Relaxed structures from a DFT study of MoO2Br2 (Cc)

They can include metastable forms and reference structures, such as a clean host or a free molecule. Learned potentials proposed many of the starting structures, and made any amorphous part.

A crystal (MoO2Br2), relaxed in rev-vdW-DF2:
{"group": "Cc", "cell": {"a": 15.668, "b": 3.919, "c": 7.658, "beta": 104.0}, "sites": [["Br", "4a", 0.1602, 0.0172, 0.5342], ["Br", "4a", 0.3406, 0.4825, 0.876], ["Mo", "4a", 0.0004, 0.067, 0.9951], ["O", "4a", 0.0004, 0.4911, 0.4769], ["O", "4a", 0.0004, 0.0098, 0.2232]]}
